Relaxed surfaces of FeIrAl2 (I4/mmm)

Miller indices refer to the conventional cell with roughly a = 4.1 Å, c = 6.3 Å. A slab's termination, or an adsorbate's site, needn't be the most stable one. Unless it was free, the lattice is the bulk crystal's, which may come from another functional.

A (112) slab (24 Al, 12 Fe and 12 Ir atoms), relaxed in r2SCAN:
48
Lattice="5.7182 0 0 0 8.5786 0 0 0 24.9765" pbc="T T F"
Al 1.468 2.576 7.023
Al 4.251 2.576 7.023
Al 1.468 6.866 7.023
Al 4.251 6.866 7.023
Fe 0 0.416 7.198
Ir 2.859 0.449 7.244
Fe 0 4.705 7.198
Ir 2.859 4.738 7.244
Al 1.453 0.74 9.313
Al 4.265 0.74 9.313
Ir 0 2.875 9.265
Fe 2.859 2.867 9.28
Al 1.453 5.03 9.313
Al 4.265 5.03 9.313
Ir 0 7.165 9.265
Fe 2.859 7.157 9.28
Fe 0 0.942 11.431
Ir 2.859 0.946 11.444
Al 1.427 3.085 11.398
Al 4.291 3.085 11.398
Fe 0 5.232 11.431
Ir 2.859 5.235 11.444
Al 1.427 7.374 11.398
Al 4.291 7.374 11.398
Ir 0 3.348 13.532
Fe 2.859 3.352 13.545
Ir 0 7.637 13.532
Fe 2.859 7.641 13.545
Al 1.432 1.21 13.579
Al 4.286 1.21 13.579
Al 1.432 5.499 13.579
Al 4.286 5.499 13.579
Fe 0 1.427 15.697
Ir 2.859 1.419 15.711
Al 1.406 3.554 15.663
Al 4.312 3.554 15.663
Fe 0 5.716 15.697
Ir 2.859 5.708 15.711
Al 1.406 7.843 15.663
Al 4.312 7.843 15.663
Ir 0 3.846 17.733
Ir 0 8.135 17.733
Fe 2.859 3.879 17.779
Fe 2.859 8.168 17.779
Al 1.392 1.718 17.954
Al 4.327 1.718 17.954
Al 1.392 6.007 17.954
Al 4.327 6.007 17.954

A (101) slab (16 Al, 8 Fe and 8 Ir atoms), relaxed in r2SCAN:
32
Lattice="4.0434 0 0 0 7.5659 0 0 0 27.9902" pbc="T T F"
Fe 0 0.031 7.427
Al 2.022 1.545 7.998
Al 0 5.029 8.042
Ir 2.022 6.484 8.792
Ir 0 2.673 8.925
Al 2.022 4.043 9.623
Al 0 0.249 9.808
Fe 2.022 1.616 10.623
Fe 0 5.371 10.577
Al 0 2.967 11.431
Al 2.022 6.735 11.38
Ir 0 0.527 12.316
Ir 2.022 4.324 12.276
Al 2.022 1.895 13.136
Al 0 5.663 13.14
Fe 0 3.247 14.006
Fe 2.022 7.025 13.985
Al 2.022 4.608 14.85
Al 0 0.811 14.854
Ir 2.022 2.179 15.674
Ir 0 5.948 15.714
Al 0 3.537 16.611
Al 2.022 7.305 16.56
Fe 0 1.09 17.368
Fe 2.022 4.901 17.414
Al 2.022 2.457 18.182
Al 0 6.227 18.368
Ir 2.022 0.032 19.065
Ir 0 3.787 19.199
Al 2.022 5.242 19.949
Al 0 1.16 19.992
Fe 2.022 2.673 20.564

A (100) slab (12 Al, 6 Fe and 6 Ir atoms), relaxed in r2SCAN:
24
Lattice="4.0434 0 0 0 6.3949 0 0 0 24.4285" pbc="T T F"
Al 0 1.535 7.064
Fe 2.022 3.197 7.097
Al 0 4.86 7.064
Ir 2.022 0 7.249
Fe 0 0 9.199
Al 2.022 1.587 9.188
Ir 0 3.197 9.158
Al 2.022 4.807 9.188
Ir 2.022 0 11.232
Al 0 1.597 11.192
Fe 2.022 3.197 11.186
Al 0 4.798 11.192
Fe 0 0 13.243
Al 2.022 1.6 13.236
Ir 0 3.197 13.197
Al 2.022 4.795 13.236
Al 0 1.61 15.241
Fe 2.022 3.197 15.229
Al 0 4.785 15.241
Ir 2.022 0 15.271
Ir 0 3.197 17.18
Fe 0 0 17.331
Al 2.022 1.663 17.365
Al 2.022 4.732 17.365

A (213) slab (32 Al, 16 Fe and 16 Ir atoms), relaxed in r2SCAN:
64
Lattice="8.5786 0 0 1.9058 8.8382 0 0 0 25.3515" pbc="T T F"
Fe 8.532 0.226 7.349
Al 6.289 1.497 7.509
Al 2.275 1.449 7.586
Ir 8.573 2.726 7.972
Ir 4.28 2.929 8.022
Al 2.064 4.174 8.059
Al 6.448 4.189 8.059
Fe 4.26 5.562 8.526
Fe 8.504 5.518 8.595
Al 6.426 7.022 8.741
Al 2.095 6.886 8.809
Ir 8.602 8.346 9.149
Ir 4.21 8.278 9.158
Al 4.478 0.86 9.454
Al 0.265 0.92 9.717
Fe 6.641 2.273 9.947
Fe 2.39 2.299 9.974
Al 4.538 3.643 10.341
Al 8.812 3.628 10.295
Ir 2.374 5.03 10.602
Ir 6.679 5.051 10.598
Al 4.529 6.43 10.918
Al 8.816 6.464 10.957
Fe 6.67 7.832 11.242
Fe 2.38 7.799 11.309
Al 2.613 0.351 11.575
Al 6.906 0.35 11.612
Ir 4.76 1.723 11.983
Ir 0.479 1.747 12.055
Al 6.905 3.129 12.347
Al 2.632 3.133 12.353
Fe 4.77 4.528 12.688
Fe 9.054 4.515 12.663
Al 2.613 5.91 12.999
Al 6.918 5.914 13.005
Ir 4.766 7.296 13.297
Ir 9.064 7.32 13.369
Al 6.917 8.693 13.74
Al 2.632 8.692 13.776
Fe 2.865 1.244 14.043
Fe 7.153 1.211 14.11
Al 0.716 2.613 14.433
Al 5.007 2.579 14.395
Ir 2.871 4.013 14.75
Ir 7.145 3.992 14.754
Al 9.286 5.401 15.011
Al 5.011 5.415 15.057
Fe 2.855 6.745 15.378
Fe 7.182 6.771 15.404
Al 4.98 8.124 15.634
Al 9.346 8.183 15.897
Ir 5.221 0.697 16.203
Ir 1.034 0.765 16.194
Al 3.149 2.158 16.542
Al 7.397 2.021 16.611
Fe 0.984 3.482 16.825
Fe 5.319 3.526 16.757
Al 3.181 4.869 17.293
Al 7.375 4.854 17.293
Ir 9.543 6.114 17.33
Ir 5.25 6.317 17.38
Al 7.535 7.546 17.843
Al 2.969 7.594 17.766
Fe 5.291 8.818 18.003

A (301) slab (32 Al, 16 Fe and 16 Ir atoms), relaxed in r2SCAN:
64
Lattice="4.0434 0 0 0 19.606 0 0 0 24.8706" pbc="T T F"
Fe 0 0.27 7.368
Al 2.022 1.823 7.514
Al 0 11.346 7.582
Ir 2.022 12.919 7.942
Ir 0 3.268 7.989
Al 0 14.422 7.977
Al 2.022 4.76 8.078
Fe 2.022 15.991 8.362
Fe 0 6.306 8.463
Al 2.022 7.901 8.677
Al 0 17.626 8.736
Ir 2.022 19.185 9.022
Ir 0 9.313 9.172
Al 2.022 10.846 9.375
Al 0 1.236 9.549
Fe 0 12.479 9.816
Fe 2.022 2.788 9.889
Al 2.022 14.048 10.13
Al 0 4.321 10.228
Ir 0 15.632 10.382
Ir 2.022 5.878 10.496
Al 2.022 17.225 10.702
Al 0 7.402 10.852
Fe 2.022 8.962 11.123
Fe 0 18.779 11.077
Al 2.022 0.73 11.4
Al 0 10.515 11.426
Ir 2.022 12.066 11.757
Ir 0 2.307 11.859
Al 0 13.64 12.075
Al 2.022 3.886 12.179
Fe 2.022 15.218 12.362
Fe 0 5.433 12.509
Al 0 16.764 12.691
Al 2.022 7.01 12.796
Ir 2.022 18.343 13.012
Ir 0 8.585 13.114
Al 2.022 10.136 13.445
Al 0 0.315 13.47
Fe 0 11.688 13.748
Fe 2.022 1.872 13.794
Al 2.022 13.249 14.019
Al 0 3.425 14.169
Ir 0 14.772 14.375
Ir 2.022 5.019 14.489
Al 2.022 16.329 14.643
Al 0 6.603 14.741
Fe 0 17.862 14.982
Fe 2.022 8.172 15.055
Al 2.022 19.415 15.322
Al 0 9.805 15.496
Ir 2.022 11.337 15.699
Ir 0 1.466 15.848
Al 2.022 3.025 16.135
Al 0 12.749 16.194
Fe 2.022 14.344 16.408
Fe 0 4.659 16.509
Al 0 15.89 16.793
Al 2.022 6.228 16.894
Ir 0 7.731 16.929
Ir 2.022 17.383 16.882
Al 2.022 9.304 17.289
Al 0 18.827 17.356
Fe 2.022 0.775 17.503
